Relaxed structures: Si/Si0.78125Ge0.1875Sn0.03125 on Si0.75Ge0.25(001)

Each layer is strained to the substrate's lattice, and an alloy is one quasirandom cell.

A superlattice of the two layers (Ge9Si85Sn2), relaxed in r2SCAN:
96
Lattice="7.7584 0 0 0 7.7584 0 0 0 32.7097" pbc="T T T"
Si 0.006 3.894 0.671
Si 3.873 3.897 0.666
Si 0.037 7.736 0.718
Si 3.842 7.734 0.712
Si 1.94 3.88 2.025
Si 5.818 3.885 2.009
Si 5.818 7.748 2.015
Si 1.941 7.756 2.082
Si 5.818 1.94 3.356
Si 1.941 1.951 3.39
Si 1.94 5.805 3.395
Si 5.818 5.816 3.373
Si 3.886 1.944 4.721
Si 7.751 1.943 4.719
Si 3.884 5.813 4.727
Si 7.754 5.814 4.727
Si 3.881 0.001 6.065
Si 7.756 0.001 6.065
Si 3.883 3.877 6.072
Si 7.754 3.877 6.071
Si 1.939 0.002 7.412
Si 5.819 0.001 7.413
Si 1.939 3.878 7.413
Si 5.819 3.879 7.414
Si 1.94 1.94 8.761
Si 5.818 1.943 8.756
Si 1.939 5.819 8.759
Si 5.819 5.816 8.754
Si 3.884 1.945 10.103
Si 7.753 1.944 10.102
Si 3.884 5.816 10.102
Si 7.753 5.816 10.102
Si 3.893 0.001 11.438
Si 7.745 0.002 11.438
Si 3.881 3.88 11.458
Si 7.756 3.88 11.456
Si 1.939 0.002 12.746
Si 5.819 0.003 12.81
Si 1.938 3.882 12.802
Si 5.82 3.88 12.811
Si 1.938 1.91 14.11
Si 1.938 5.853 14.111
Si 5.82 1.942 14.167
Si 5.82 5.82 14.16
Si 0.028 1.919 15.487
Si 3.851 1.922 15.482
Si 0.024 5.846 15.483
Si 3.855 5.843 15.477
Si 0.126 3.885 16.772
Si 3.755 3.885 16.77
Si 0.005 0 16.88
Si 3.873 0.001 16.865
Si 5.81 0.015 18.224
Si 1.941 3.889 18.24
Sn 5.819 3.868 18.217
Si 1.947 7.752 18.23
Si 1.946 1.929 19.57
Si 1.946 5.832 19.613
Si 5.811 1.824 19.677
Ge 5.811 5.936 19.722
Ge 0.025 1.886 20.997
Ge 3.853 1.915 21.025
Si 3.831 5.84 21.047
Si 0.047 5.865 21.013
Ge 0.03 3.904 22.371
Si 3.85 3.898 22.385
Si 0.023 7.729 22.421
Si 3.857 7.735 22.43
Si 1.96 3.887 23.781
Ge 5.797 3.89 23.778
Si 5.823 7.745 23.76
Si 1.937 7.752 23.761
Si 1.919 1.917 25.086
Si 5.839 1.91 25.132
Si 1.943 5.845 25.116
Si 5.816 5.847 25.164
Si 0.026 1.916 26.474
Ge 3.855 1.91 26.485
Si 0.023 5.842 26.479
Si 3.856 5.849 26.489
Si 0.118 3.881 27.764
Si 3.763 3.907 27.79
Si 3.87 7.732 27.909
Si 0.01 7.757 27.875
Si 5.825 0.008 29.237
Si 1.934 3.89 29.235
Sn 5.826 3.871 29.231
Si 1.933 7.747 29.254
Si 1.938 1.939 30.574
Si 1.932 5.819 30.627
Si 5.82 1.821 30.684
Ge 5.826 5.935 30.742
Ge 0.027 1.914 32.019
Ge 3.852 1.915 32.016
Si 3.829 5.837 32.04
Si 0.05 5.836 32.054
